Relaxed structures from a DFT study of one N2 molecule in densified amorphous SiO2

They can include metastable forms, forms that only their symmetry keeps from distorting, and reference structures, such as a clean host or a free molecule. Many lattices were held, and may come from another functional. Learned potentials proposed many of the starting structures, and made any amorphous part.

A cell of the film with one added N2 (2 N, 80 O and 40 Si atoms), relaxed in r2SCAN+rVV10:
122
Lattice="11.7493 -0.0662 -0.1625 -0.0661 11.8733 -0.0341 -0.1629 -0.0379 11.2884" pbc="T T T"
O 8.112 5.342 -0.129
O 3.18 7.311 0.026
N 5.528 4.635 0.265
Si 1.965 6.273 0.253
O 0.62 7.183 0.398
O 2.362 9.863 0.382
Si 9.566 4.999 0.519
Si 3.515 8.763 0.613
Si 10.342 10.563 0.629
O 0.119 11.127 0.628
O 6.964 7.535 0.691
O 10.374 8.95 0.841
O 6.127 1.684 0.855
O 2.152 1.298 1.14
O 10.145 6.318 1.249
Si 11.155 7.575 1.218
O 6.161 11.02 1.192
O 2.196 5.3 1.532
O 9.292 3.834 1.578
O 9.824 11.468 1.878
Si 5.948 0.534 2.025
O 3.644 8.47 2.22
Si 6.921 7.531 2.298
O 11.638 1.622 2.412
O 4.461 0.817 2.604
Si 1.5 1.638 2.566
O 4.418 4.287 2.589
Si 2.817 4.511 2.809
O 0.072 7.944 2.817
O 6.079 8.846 2.759
Si 10.355 0.774 2.945
O 6.263 6.161 2.85
O 8.413 7.741 2.9
O 2.084 3.079 3.029
Si 8.75 3.393 3.027
O 9.111 1.81 3.133
O 7.135 3.684 3.121
Si 5.833 4.665 3.315
O 6.795 0.318 3.405
O 2.001 0.36 3.438
Si 4.592 9.001 3.42
Si 3.575 0.124 3.763
O 3.981 10.456 3.778
O 8.386 10.195 3.944
O 9.616 4.234 4.128
O 2.505 5.425 4.119
Si 8.67 8.63 4.234
O 10.83 0.165 4.385
Si -0.018 8.267 4.381
Si 7.297 11.229 4.547
O 10.2 8.446 4.694
O 4.846 8.216 4.837
O 0.973 9.509 4.77
O 5.354 4.597 4.854
O 3.68 0.879 5.2
O 0.532 6.984 5.172
O 0.408 4.44 5.324
Si 1.452 5.669 5.32
O 7.56 8.123 5.32
Si 10.612 3.978 5.391
O 6.205 10.349 5.399
O 8.069 0.268 5.679
O 10.609 2.411 5.667
Si 6.114 8.754 5.749
Si 11.206 0.929 5.778
O 1.055 1.101 6.21
O 7.534 4.509 6.167
Si 5.922 4.472 6.338
Si 1.632 9.612 6.257
Si 2.616 0.663 6.422
O 2.678 8.415 6.525
O 2.466 10.939 6.584
O 10.057 4.779 6.687
O 2.257 5.865 6.717
O 10.32 0.285 6.993
Si 8.704 0.537 7.118
O 5.294 3.186 7.101
O 5.603 5.787 7.182
Si 8.581 5.068 7.261
O 5.9 8.394 7.312
O 0.366 9.463 7.264
O 8.166 2.037 7.413
O 8.459 6.65 7.594
Si 2.614 7.19 7.584
O 3.304 1.433 7.657
Si 5.491 7.051 8.147
Si 4.155 2.718 8.165
O 3.084 3.944 8.312
O 8.793 9.245 8.313
O 8.053 11.606 8.363
O 3.93 7.124 8.489
O 10.75 7.547 8.456
O 8.206 4.295 8.65
Si 9.172 7.706 8.585
Si 0.276 8.577 8.614
O 1.498 7.55 8.685
Si 8.297 2.691 8.877
O 0.372 3.62 8.94
O 9.798 2.324 9.303
Si 1.906 3.942 9.415
Si 8.313 10.381 9.372
O 6.313 6.82 9.51
O 4.864 2.391 9.583
O 0.307 9.605 9.841
Si 11.027 3.123 9.918
O 7.332 2.077 10.004
O 1.644 0.084 10.149
O 8.756 7.461 10.126
O 6.984 9.866 10.149
O 5.46 -0.01 10.181
O 1.777 5.3 10.241
O 2.368 2.687 10.335
Si 5.886 1.538 10.495
O 9.344 10.799 10.552
O 10.492 4.425 10.727
Si 7.411 6.761 10.687
N 4.63 4.897 10.776
Si 1.483 1.5 10.944
Si 1.06 10.598 10.852
O -0.023 2.085 11.029
Si 5.732 10.488 10.958
O 4.62 9.328 11.088

A cell of the film with one added N2 (2 N, 80 O and 40 Si atoms), relaxed in r2SCAN+rVV10:
122
Lattice="11.7493 -0.0662 -0.1625 -0.0661 11.8733 -0.0341 -0.1629 -0.0379 11.2884" pbc="T T T"
O 8.024 5.296 -0.024
O 3.222 7.419 0.116
O 4.788 9.548 0.09
Si 2.025 6.344 0.276
O 0.632 7.19 0.367
O 2.305 9.923 0.437
Si 9.536 5.028 0.543
O 0.095 11.212 0.612
O 6.781 7.463 0.718
Si 10.351 10.607 0.701
Si 3.477 8.872 0.754
O 10.417 8.985 0.833
O 6.193 1.834 1.016
O 2.158 1.305 1.163
O 10.116 6.37 1.228
Si 11.17 7.591 1.19
O 6.338 11.162 1.35
O 9.361 3.849 1.608
O 2.205 5.366 1.557
O 9.899 11.464 2.01
Si 6.021 0.659 2.174
Si 6.839 7.55 2.324
O 3.513 8.565 2.366
O 11.676 1.66 2.471
O 4.469 4.357 2.52
Si 1.537 1.674 2.596
O 4.501 0.887 2.697
Si 2.865 4.554 2.796
O 8.353 7.833 2.828
O 0.099 7.931 2.787
O 5.989 8.86 2.783
Si 10.408 0.811 3.036
O 2.143 3.118 3.014
Si 8.789 3.425 3.05
O 6.276 6.188 2.988
O 7.174 3.712 3.114
O 9.152 1.843 3.185
Si 5.854 4.661 3.338
O 2.041 0.42 3.498
Si 4.543 9.054 3.518
O 6.802 0.431 3.593
Si 3.607 0.201 3.86
O 4.02 10.536 3.896
O 8.365 10.233 3.981
O 9.624 4.299 4.146
O 2.55 5.434 4.131
Si 8.64 8.654 4.199
Si -0.04 8.26 4.345
O 10.881 0.265 4.503
O 10.169 8.414 4.628
Si 7.317 11.263 4.662
O 0.889 9.537 4.753
O 5.351 4.45 4.859
O 4.829 8.26 4.923
O 0.539 6.995 5.141
O 3.678 0.958 5.298
O 0.415 4.468 5.338
Si 1.47 5.69 5.308
O 7.553 8.113 5.292
Si 10.605 4.065 5.423
O 6.243 10.355 5.508
O 8.142 0.246 5.798
O 10.542 2.511 5.764
Si 6.138 8.749 5.804
Si 11.215 1.063 5.889
O 7.516 4.563 6.212
O 1.06 1.34 6.317
Si 1.501 9.667 6.253
Si 5.905 4.432 6.36
Si 2.582 0.765 6.497
O 2.594 8.51 6.539
O 2.251 11.049 6.54
O 10.048 4.915 6.688
O 2.266 5.916 6.703
O 10.362 0.394 7.116
O 5.481 5.757 7.144
Si 8.735 0.59 7.234
O 5.336 3.15 7.176
Si 8.569 5.145 7.288
O 0.243 9.445 7.26
O 5.966 8.32 7.356
O 8.134 2.075 7.494
O 8.41 6.721 7.635
Si 2.562 7.255 7.569
O 3.338 1.428 7.771
Si 5.438 6.993 8.152
Si 4.195 2.731 8.26
O 3.126 3.966 8.338
N 4.448 10.531 8.261
O 8.743 9.291 8.444
O 3.884 7.198 8.467
O 8.075 11.673 8.481
O 10.674 7.589 8.617
Si 0.211 8.596 8.643
O 8.232 4.366 8.684
O 1.42 7.548 8.662
Si 9.089 7.741 8.688
N 3.57 10.144 8.823
Si 8.313 2.764 8.938
O 0.409 3.742 9.001
O 9.834 2.396 9.303
Si 1.96 4 9.455
O 6.187 6.654 9.541
Si 8.269 10.439 9.489
O 4.907 2.516 9.709
O 0.32 9.663 9.832
Si 11.044 3.207 9.945
O 7.38 2.189 10.117
O 1.627 0.151 10.156
O 8.589 7.435 10.19
O 6.921 9.939 10.246
O 1.957 5.371 10.266
O 5.49 0.133 10.396
O 2.384 2.731 10.371
Si 5.933 1.684 10.653
O 10.454 4.5 10.724
Si 7.269 6.679 10.737
O 9.274 10.863 10.685
Si 1.045 10.659 10.855
Si 1.483 1.553 10.975
O -0.008 2.181 11.072
Si 5.769 10.618 11.153
